Relaxed surfaces of Sr2Ba4C9 (C2/m)

Miller indices refer to the conventional cell with roughly a = 10.7 Å, b = 12.2 Å, c = 4.5 Å, beta = 95.7°. A slab's termination, or an adsorbate's site, needn't be the most stable one. Unless it was free, the lattice is the bulk crystal's, which may come from another functional.

A (13-1) slab (16 Ba, 36 C and 8 Sr atoms), relaxed in r2SCAN+rVV10:
60
Lattice="9.5047 0 0 4.2355 10.3418 0 0 0 25.2783" pbc="T T F"
Ba 8.676 4.663 7.975
Ba 3.743 8.085 7.978
C 6.428 6.695 8.13
C 10.93 10.246 8.147
Sr 4.036 1.224 8.205
C 6.806 1.232 8.231
C 1.989 3.219 8.199
C 6.593 8.021 8.228
C 2.099 4.545 8.314
Ba 9.702 1.026 8.393
C 6.913 2.55 8.4
C 6.76 9.325 8.439
Sr 4.826 4.546 8.532
C 11.722 5.857 8.518
Ba 9.423 7.924 8.467
C 4.279 2.083 10.898
Sr 1.745 3.518 10.882
Ba 6.387 6.981 10.932
C 3.992 8.924 10.889
Ba 6.671 0.071 10.968
C 9.019 5.436 10.951
C 4.477 3.391 11.059
C 4.23 10.224 11.059
C 9.25 6.727 11.175
C 9.714 1.185 11.269
C 4.676 4.689 11.287
Ba 7.358 3.224 11.433
Sr 11.995 6.699 11.434
C 9.449 8.026 11.409
Ba 7.067 10.105 11.465
Ba 4.365 2.613 13.814
Sr 8.941 6.018 13.844
Ba 4.074 9.493 13.845
C 1.983 4.691 13.869
C 6.987 1.191 14.01
C 6.756 8.029 13.991
C 11.687 5.99 14.103
C 7.202 2.494 14.219
C 6.955 9.327 14.219
Ba 10.03 2.305 14.311
Ba 5.044 5.737 14.346
C 11.918 7.282 14.328
C 2.918 0.292 14.38
C 7.44 3.793 14.389
Sr 9.687 9.199 14.397
Sr 6.606 8.172 16.746
C 4.672 3.392 16.839
Ba 2.009 4.793 16.812
C 9.214 6.86 16.761
Ba 6.999 1.35 16.885
C 4.519 10.167 16.878
C 9.895 1.144 17.047
C 9.333 8.172 16.965
Sr 3.16 1.152 17.073
C 10.006 2.472 17.131
C 4.839 4.697 17.051
C 5.004 6.022 17.148
C 9.443 9.499 17.079
Ba 7.689 4.632 17.3
Ba 12.261 8.054 17.303

A (001) slab (12 Ba, 27 C and 6 Sr atoms), relaxed in r2SCAN+rVV10:
45
Lattice="8.1251 0 0 -1.0566 8.0561 0 0 0 27.0786" pbc="T T F"
Ba 7.488 2.467 7.897
Ba 1.472 7.745 7.897
Sr 4.462 5.085 8.144
C 6.256 7.13 8.329
C 4.24 1.907 8.465
C 1.34 4.452 8.465
C 6.999 7.977 9.004
C 4.962 2.711 9.209
C 2.043 5.272 9.209
C 0.685 0.78 9.727
C 5.745 3.54 9.933
C 2.762 6.157 9.933
Sr 2.402 2.738 10.337
Ba 5.559 0.166 10.364
Ba -0.558 5.533 10.364
Ba 7.274 2.184 12.303
Sr 4.261 4.856 12.311
Ba 1.22 7.496 12.303
C 3.994 1.646 12.709
C 1.113 4.174 12.709
C 6.078 6.927 12.725
C 4.672 2.439 13.539
C 1.81 4.949 13.539
C 6.775 7.722 13.539
C 0.404 0.46 14.353
C 5.369 3.214 14.369
C 2.488 5.741 14.369
Sr 2.221 2.532 14.768
Ba 7.333 5.203 14.776
Ba 4.206 7.947 14.776
Ba 7.04 1.854 16.714
Sr 4.08 4.65 16.742
Ba 0.923 7.222 16.714
C 3.72 1.231 17.146
C 0.737 3.848 17.146
C 5.797 6.607 17.352
C 4.439 2.116 17.869
C 1.52 4.676 17.869
C 6.551 7.467 18.075
C 5.143 2.936 18.613
C 2.242 5.481 18.613
C 0.227 0.258 18.749
Sr 2.02 2.302 18.934
Ba 7.119 4.921 19.182
Ba 3.953 7.699 19.182

A (100) slab (8 Ba, 18 C and 4 Sr atoms), relaxed in r2SCAN+rVV10:
30
Lattice="4.4224 0 0 0 12.2149 0 0 0 24.0104" pbc="T T F"
Ba 1.856 4.001 7.917
Ba 1.856 8.214 7.917
Sr 1.918 0 8.082
C 4.081 1.941 8.275
C 4.141 6.107 8.316
C 4.081 10.274 8.275
C 0.468 1.919 9.328
C 0.468 10.296 9.328
C 0.521 6.107 9.377
C 1.267 1.921 10.406
C 1.267 10.294 10.406
C 1.266 6.107 10.489
Sr 3.608 0 10.826
Ba 3.537 4.046 10.754
Ba 3.537 8.169 10.754
Sr 1.353 6.107 13.185
Ba 1.424 2.061 13.256
Ba 1.424 10.154 13.256
C 3.695 0 13.522
C 3.694 4.187 13.605
C 3.694 8.028 13.605
C 0.017 0 14.634
C 0.071 4.189 14.682
C 0.071 8.026 14.682
C 0.82 0 15.694
C 0.88 4.166 15.736
C 0.88 8.049 15.736
Sr 3.043 6.107 15.928
Ba 3.105 2.106 16.093
Ba 3.105 10.109 16.093

A (130) slab (12 Ba, 27 C and 6 Sr atoms), relaxed in r2SCAN+rVV10 with the first 15 atoms held:
45
Lattice="4.4224 0 0 1.6163 17.1212 0 0 0 26.2671" pbc="T T F"
Ba 4.112 7.909 11.704
Sr 4.653 13.598 11.745
Ba 3.573 2.225 11.764
C 5.301 16.663 12.626
C 4.786 11.015 12.731
C 4.223 5.334 12.849
C 1.616 15.622 13.01
C 1.078 9.962 13.134
C 0.539 4.302 13.257
C 2.354 14.589 13.418
C 1.791 8.908 13.536
C 1.277 3.26 13.641
Ba 1.388 0.577 14.503
Sr 1.924 6.326 14.522
Ba 2.465 12.014 14.563
Ba 3.203 1.064 8.011
Ba 4.249 12.622 8.042
Sr 3.847 6.56 8.164
C 4.7 9.519 8.932
C 4.224 3.832 8.953
C 1.008 8.45 9.138
C 5.193 15.336 9.079
C 0.519 2.769 9.256
C 1.521 14.295 9.365
C 1.623 7.285 9.492
C 1.091 1.614 9.665
C 2.124 13.131 9.713
Ba 2.394 10.52 10.578
Sr 2.914 16.272 10.631
Ba 1.862 4.825 10.704
Sr 3.664 3.652 15.636
Ba 4.715 15.098 15.563
Ba 4.183 9.403 15.689
C 3.871 1.189 16.602
C 4.454 6.792 16.554
C 4.955 12.638 16.775
C 0.634 5.628 16.902
C 0.019 0.033 17.011
C 1.147 11.473 17.129
C 1.384 4.588 17.188
C 1.877 10.405 17.335
C 2.353 16.091 17.314
Sr 2.73 13.363 18.103
Ba 2.328 7.302 18.225
Ba 1.758 1.739 18.256
